Relaxed crystal structures

AlTaO4 (P42/n), relaxed in r2SCAN:
{"group": "P4_2/n", "origin": 2, "cell": {"a": 10.21, "c": 5.889}, "sites": [["Al", "8g", 0.1039, 0.4205, 0.8751], ["Ta", "8g", 0.1099, 0.4261, 0.3814], ["O", "8g", 0.9116, 0.4594, 0.8761], ["O", "8g", 0.9047, 0.4558, 0.3692], ["O", "8g", 0.2905, 0.4128, 0.8763], ["O", "8g", 0.2962, 0.4112, 0.3836]]}

AlTiNbO6 (I4), relaxed in r2SCAN:
{"group": "I4", "cell": {"a": 10.188, "c": 8.87}, "sites": [["Al", "8c", 0.3551, 0.1677, 0], ["Ti", "8c", 0.354, 0.1772, 0.3305], ["Nb", "8c", 0.3565, 0.1701, 0.6656], ["O", "8c", 0.1596, 0.2056, -0.0009], ["O", "8c", 0.1575, 0.2129, 0.3385], ["O", "8c", 0.1555, 0.2125, 0.6637], ["O", "8c", 0.5381, 0.1607, 0.0017], ["O", "8c", 0.5404, 0.1635, 0.3395], ["O", "8c", 0.5448, 0.1656, 0.6609]]}

AlTiNbO6 (I4), relaxed in PBEsol:
{"group": "I4", "cell": {"a": 10.176, "c": 8.849}, "sites": [["Al", "8c", 0.3539, 0.1668, 0], ["Ti", "8c", 0.3526, 0.1763, 0.3307], ["Nb", "8c", 0.3552, 0.1695, 0.6658], ["O", "8c", 0.1595, 0.2057, -0.0011], ["O", "8c", 0.1575, 0.2123, 0.3385], ["O", "8c", 0.1556, 0.2122, 0.6638], ["O", "8c", 0.5378, 0.1601, 0.0015], ["O", "8c", 0.5399, 0.1646, 0.3386], ["O", "8c", 0.5441, 0.1669, 0.6617]]}

BaAl2O(BO3)2 (Cmcm), relaxed in r2SCAN:
{"group": "Cmcm", "cell": {"a": 8.25, "b": 15.256, "c": 5.167}, "sites": [["Ba", "4c", 0, 0.7569, 0.25], ["Al", "8g", 0.1965, 0.0926, 0.25], ["B", "8g", 0.2788, 0.899, 0.25], ["O", "4c", 0, 0.1327, 0.25], ["O", "8g", 0.219, 0.9808, 0.25], ["O", "16h", 0.2965, 0.1452, 0.5179]]}

BaAl2O(BO3)2 (P21/m), relaxed in r2SCAN:
{"group": "P2_1/m", "cell": {"a": 7.992, "b": 5.163, "c": 8.209, "beta": 114.24}, "sites": [["Ba", "2e", 0.7719, 0.25, 0.5315], ["Al", "2e", 0.3329, 0.25, 0.1756], ["Al", "2e", 0.9091, 0.25, 0.1688], ["B", "2e", 0.1991, 0.25, 0.7976], ["B", "2e", 0.6, 0.25, 0.796], ["O", "2e", 0.1419, 0.25, 0.2243], ["O", "2e", 0.3287, 0.25, 0.9641], ["O", "2e", 0.7658, 0.25, 0.9421], ["O", "4f", 0.4709, 0.5206, 0.29], ["O", "4f", 0.8766, 0.5202, 0.2897]]}

BaAl2Si2O8 (P4222), relaxed in PBEsol:
{"group": "P4_222", "cell": {"a": 8.637, "c": 5.822}, "sites": [["Ba", "2d", 0, 0.5, 0.5], ["Al", "4n", 0.1883, 0.1883, 0.25], ["Si", "4o", 0.1922, 0.1922, 0.75], ["O", "8p", 0.2341, 0.9917, 0.2593], ["O", "8p", 0.2756, 0.2505, 0.9889]]}

SrAl2O(BO3)2 (P21/m), relaxed in r2SCAN:
{"group": "P2_1/m", "cell": {"a": 7.834, "b": 5.123, "c": 7.936, "beta": 115.25}, "sites": [["Sr", "2e", 0.7824, 0.25, 0.5279], ["Al", "2e", 0.3468, 0.25, 0.1849], ["Al", "2e", 0.9107, 0.25, 0.166], ["B", "2e", 0.2014, 0.25, 0.7945], ["B", "2e", 0.583, 0.25, 0.7803], ["O", "2e", 0.1491, 0.25, 0.2278], ["O", "2e", 0.3416, 0.25, 0.9653], ["O", "2e", 0.7594, 0.25, 0.9292], ["O", "4f", 0.4932, 0.5183, 0.3054], ["O", "4f", 0.8816, 0.5194, 0.2949]]}

BaPbAl4O2(BO3)4 (P21/m), relaxed in r2SCAN:
{"group": "P2_1/m", "cell": {"a": 7.942, "b": 5.134, "c": 16.299, "beta": 114.68}, "sites": [["Ba", "2e", 0.7739, 0.25, 0.0167], ["Pb", "2e", 0.2313, 0.75, 0.4987], ["Al", "2e", 0.3411, 0.25, 0.3411], ["Al", "2e", 0.9164, 0.25, 0.3379], ["Al", "2e", 0.6709, 0.75, 0.1644], ["Al", "2e", 0.099, 0.75, 0.1696], ["B", "2e", 0.2057, 0.25, 0.1507], ["B", "2e", 0.601, 0.25, 0.1495], ["B", "2e", 0.8039, 0.75, 0.3563], ["B", "2e", 0.4139, 0.75, 0.3584], ["O", "2e", 0.1474, 0.25, 0.3628], ["O", "2e", 0.3386, 0.25, 0.2346], ["O", "2e", 0.7678, 0.25, 0.224], ["O", "2e", 0.8642, 0.75, 0.1414], ["O", "2e", 0.6773, 0.75, 0.2714], ["O", "2e", 0.2469, 0.75, 0.284], ["O", "4f", 0.4887, 0.5165, 0.3992], ["O", "4f", 0.8786, 0.5166, 0.4005], ["O", "4f", 0.5301, 0.4804, 0.1059], ["O", "4f", 0.1281, 0.4807, 0.1069]]}

BaPbAl4O2(BO3)4 (P-1), relaxed in r2SCAN:
{"group": "P-1", "cell": {"a": 7.972, "b": 5.148, "c": 16.471, "alpha": 84.66, "beta": 115.24, "gamma": 93.82}, "sites": [["Ba", "2i", 0.7738, 0.2195, 0.0137], ["Pb", "2i", 0.2271, 0.8288, 0.4931], ["Al", "2i", 0.3411, 0.2281, 0.3423], ["Al", "2i", 0.9159, 0.2361, 0.3378], ["Al", "2i", 0.6723, 0.7435, 0.1656], ["Al", "2i", 0.0976, 0.746, 0.1703], ["B", "2i", 0.2027, 0.2525, 0.1519], ["B", "2i", 0.6037, 0.2546, 0.149], ["B", "2i", 0.8086, 0.726, 0.3556], ["B", "2i", 0.4085, 0.7165, 0.36], ["O", "2i", 0.1467, 0.1852, 0.3651], ["O", "2i", 0.3335, 0.238, 0.2362], ["O", "2i", 0.7704, 0.2656, 0.2237], ["O", "2i", 0.8646, 0.7737, 0.1421], ["O", "2i", 0.6781, 0.7433, 0.2714], ["O", "2i", 0.2419, 0.7132, 0.2848], ["O", "2i", 0.4916, 0.4858, 0.3995], ["O", "2i", 0.4752, 0.9472, 0.4018], ["O", "2i", 0.9, 0.4991, 0.3964], ["O", "2i", 0.8696, 0.9559, 0.402], ["O", "2i", 0.5214, 0.4852, 0.1066], ["O", "2i", 0.5416, 0.0269, 0.1063], ["O", "2i", 0.1158, 0.4845, 0.1101], ["O", "2i", 0.1372, 0.0272, 0.106]]}

SrAl4SnO2(BO3)4 (P-1), relaxed in r2SCAN:
{"group": "P-1", "cell": {"a": 7.861, "b": 4.992, "c": 16.956, "alpha": 82.76, "beta": 116.36, "gamma": 98.41}, "sites": [["Sr", "2i", 0.7793, 0.1893, 0.0056], ["Sn", "2i", 0.2535, 0.8201, 0.5202], ["Al", "2i", 0.3043, 0.3004, 0.3275], ["Al", "2i", 0.8633, 0.1946, 0.3173], ["Al", "2i", 0.6721, 0.7375, 0.1619], ["Al", "2i", 0.0868, 0.7797, 0.1612], ["B", "2i", 0.1974, 0.2962, 0.1441], ["B", "2i", 0.5705, 0.2808, 0.1343], ["B", "2i", 0.795, 0.7189, 0.3558], ["B", "2i", 0.3915, 0.7774, 0.3518], ["O", "2i", 0.0991, 0.2169, 0.3406], ["O", "2i", 0.324, 0.2938, 0.2289], ["O", "2i", 0.7303, 0.3622, 0.2104], ["O", "2i", 0.8516, 0.822, 0.1278], ["O", "2i", 0.7449, 0.8419, 0.2715], ["O", "2i", 0.2287, 0.7416, 0.2744], ["O", "2i", 0.4773, 0.5515, 0.3947], ["O", "2i", 0.4585, 1.0283, 0.3862], ["O", "2i", 0.8157, 0.4475, 0.377], ["O", "2i", 0.8452, 0.9245, 0.4123], ["O", "2i", 0.4741, 0.5023, 0.0906], ["O", "2i", 0.5353, 0.0311, 0.1044], ["O", "2i", 0.0926, 0.5144, 0.1018], ["O", "2i", 0.1465, 0.0633, 0.0985]]}

SrPbAl4O2(BO3)4 (P-1), relaxed in r2SCAN:
{"group": "P-1", "cell": {"a": 7.933, "b": 5.01, "c": 17.051, "alpha": 81.03, "beta": 117.7, "gamma": 98.17}, "sites": [["Sr", "2i", 0.778, 0.185, 0.004], ["Pb", "2i", 0.2374, 0.849, 0.5019], ["Al", "2i", 0.3067, 0.2574, 0.332], ["Al", "2i", 0.8668, 0.1756, 0.3215], ["Al", "2i", 0.6788, 0.7352, 0.1625], ["Al", "2i", 0.0899, 0.755, 0.1628], ["B", "2i", 0.1973, 0.2678, 0.1467], ["B", "2i", 0.5791, 0.281, 0.1347], ["B", "2i", 0.8067, 0.698, 0.3565], ["B", "2i", 0.3911, 0.7258, 0.3575], ["O", "2i", 0.1078, 0.1738, 0.3511], ["O", "2i", 0.3202, 0.2445, 0.2334], ["O", "2i", 0.7412, 0.3531, 0.2118], ["O", "2i", 0.8565, 0.8129, 0.1286], ["O", "2i", 0.7462, 0.8311, 0.271], ["O", "2i", 0.2286, 0.687, 0.2776], ["O", "2i", 0.4819, 0.4973, 0.4005], ["O", "2i", 0.445, 0.9662, 0.3942], ["O", "2i", 0.837, 0.4321, 0.3792], ["O", "2i", 0.8585, 0.8952, 0.4142], ["O", "2i", 0.4791, 0.5062, 0.0922], ["O", "2i", 0.5431, 0.0375, 0.1029], ["O", "2i", 0.0955, 0.4938, 0.1042], ["O", "2i", 0.1487, 0.0434, 0.0996]]}

BaPbAl4O2(BO3)4 (P-1), relaxed in r2SCAN:
{"group": "P-1", "cell": {"a": 8.005, "b": 5.04, "c": 17.068, "alpha": 83.49, "beta": 116.42, "gamma": 96.16}, "sites": [["Ba", "2i", 0.7716, 0.2144, 0.0118], ["Pb", "2i", 0.2424, 0.8481, 0.5042], ["Al", "2i", 0.3124, 0.2239, 0.3357], ["Al", "2i", 0.8788, 0.154, 0.3264], ["Al", "2i", 0.6933, 0.6951, 0.1679], ["Al", "2i", 0.0987, 0.7389, 0.1654], ["B", "2i", 0.2085, 0.251, 0.1513], ["B", "2i", 0.5935, 0.2402, 0.1442], ["B", "2i", 0.8207, 0.6832, 0.3601], ["B", "2i", 0.3892, 0.7101, 0.357], ["O", "2i", 0.1158, 0.1607, 0.3545], ["O", "2i", 0.3268, 0.2354, 0.2368], ["O", "2i", 0.7513, 0.3175, 0.2189], ["O", "2i", 0.8611, 0.7554, 0.1285], ["O", "2i", 0.7722, 0.805, 0.2764], ["O", "2i", 0.2297, 0.6987, 0.2788], ["O", "2i", 0.4705, 0.4789, 0.3979], ["O", "2i", 0.4542, 0.9479, 0.3966], ["O", "2i", 0.8436, 0.4191, 0.3831], ["O", "2i", 0.8663, 0.8873, 0.4161], ["O", "2i", 0.5023, 0.4637, 0.0982], ["O", "2i", 0.5569, -0.0072, 0.1144], ["O", "2i", 0.1224, 0.4827, 0.1084], ["O", "2i", 0.1509, 0.0236, 0.1054]]}

BaPbAl4O2(BO3)4 (P-1), relaxed in r2SCAN:
{"group": "P-1", "cell": {"a": 4.957, "b": 8.138, "c": 15.465, "alpha": 89.3, "beta": 86.03, "gamma": 83.6}, "sites": [["Ba", "2i", 0.2024, 0.2416, 0.0044], ["Pb", "2i", 0.1547, 0.7384, 0.4925], ["Al", "2i", 0.1648, 0.4485, 0.3289], ["Al", "2i", 0.1944, 0.9517, 0.8226], ["Al", "2i", 0.2543, 0.0429, 0.3361], ["Al", "2i", 0.2832, 0.5473, 0.8296], ["B", "2i", 0.2609, 0.5292, 0.1435], ["B", "2i", 0.275, 0.9569, 0.1486], ["B", "2i", 0.2923, 0.0352, 0.6369], ["B", "2i", 0.3072, 0.4566, 0.642], ["O", "2i", 0.009, 0.5415, 0.1144], ["O", "2i", 0.0367, 0.0543, 0.6091], ["O", "2i", 0.0765, 0.9452, 0.0926], ["O", "2i", 0.1049, 0.443, 0.5865], ["O", "2i", 0.1506, 0.9971, 0.2304], ["O", "2i", 0.1732, 0.2473, 0.3679], ["O", "2i", 0.1806, 0.5013, 0.7231], ["O", "2i", 0.2064, 0.7509, 0.8623], ["O", "2i", 0.3353, 0.4526, 0.221], ["O", "2i", 0.3628, 0.9548, 0.7139], ["O", "2i", 0.4232, 0.5514, 0.3788], ["O", "2i", 0.4576, 0.0453, 0.8746], ["O", "2i", 0.48, 0.9208, 0.4075], ["O", "2i", 0.4877, 0.5689, 0.0965]]}

SrPbAl4O2(BO3)4 (P-1), relaxed in r2SCAN:
{"group": "P-1", "cell": {"a": 4.946, "b": 8.087, "c": 15.393, "alpha": 88.77, "beta": 83.27, "gamma": 84.29}, "sites": [["Sr", "2i", 0.1261, 0.2373, -0.0089], ["Pb", "2i", 0.1561, 0.7371, 0.4932], ["Al", "2i", 0.192, 0.4518, 0.3247], ["Al", "2i", 0.1446, 0.9494, 0.823], ["Al", "2i", 0.2776, 0.0444, 0.3346], ["Al", "2i", 0.2323, 0.5427, 0.833], ["B", "2i", 0.3213, 0.5292, 0.1363], ["B", "2i", 0.3323, 0.9608, 0.1446], ["B", "2i", 0.2744, 0.0327, 0.6366], ["B", "2i", 0.2839, 0.4521, 0.6446], ["O", "2i", 0.0728, 0.5423, 0.1074], ["O", "2i", 0.0221, 0.0544, 0.6094], ["O", "2i", 0.1443, 0.9575, 0.086], ["O", "2i", 0.0912, 0.4426, 0.5877], ["O", "2i", 0.1904, 0.9963, 0.2274], ["O", "2i", 0.1894, 0.2499, 0.3648], ["O", "2i", 0.1434, 0.492, 0.7268], ["O", "2i", 0.1528, 0.7482, 0.8634], ["O", "2i", 0.3804, 0.4538, 0.2156], ["O", "2i", 0.3319, 0.9492, 0.7138], ["O", "2i", 0.4427, 0.5556, 0.3753], ["O", "2i", 0.3932, 0.0544, 0.8734], ["O", "2i", 0.4895, 0.9231, 0.408], ["O", "2i", 0.5566, 0.5756, 0.0912]]}

SrPbAl4O2(BO3)4 (R-3), relaxed in r2SCAN:
{"group": "R-3", "cell": {"a": 4.926, "c": 48.131}, "sites": [["Sr", "3a", 0, 0, 0], ["Pb", "3b", 0, 0, 0.5], ["Al", "6c", 0, 0, 0.7147], ["Al", "6c", 0, 0, 0.7844], ["B", "6c", 0, 0, 0.367], ["B", "6c", 0, 0, 0.1322], ["O", "6c", 0, 0, 0.7496], ["O", "18f", 0.3948, 0.9706, 0.0325], ["O", "18f", 0.3038, 0.0619, 0.1333]]}

BaPbAl4O2(BO3)4 (R-3), relaxed in r2SCAN:
{"group": "R-3", "cell": {"a": 4.981, "c": 48.675}, "sites": [["Ba", "3a", 0, 0, 0], ["Pb", "3b", 0, 0, 0.5], ["Al", "6c", 0, 0, 0.717], ["Al", "6c", 0, 0, 0.786], ["B", "6c", 0, 0, 0.3694], ["B", "6c", 0, 0, 0.1333], ["O", "6c", 0, 0, 0.7515], ["O", "18f", 0.4193, 0.9734, 0.0346], ["O", "18f", 0.3033, 0.0681, 0.1344]]}

BaPbAl4O2(BO3)4 (Amm2), relaxed in r2SCAN:
{"group": "Amm2", "cell": {"a": 5.598, "b": 11.61, "c": 8.619}, "sites": [["Ba", "2a", 0, 0, -0.0003], ["Pb", "2b", 0.5, 0, 0.3731], ["Al", "4d", 0, 0.2055, 0.2852], ["Al", "4e", 0.5, 0.2075, 0.1185], ["B", "4d", 0, 0.1133, 0.596], ["B", "4e", 0.5, 0.1132, 0.8036], ["O", "2a", 0, 0, 0.5419], ["O", "2b", 0.5, 0, 0.8584], ["O", "4d", 0, 0.1422, 0.7497], ["O", "4d", 0, 0.1975, 0.4875], ["O", "4e", 0.5, 0.1415, 0.6508], ["O", "4e", 0.5, 0.1942, 0.9164], ["O", "8f", 0.2532, 0.1363, 0.2045]]}
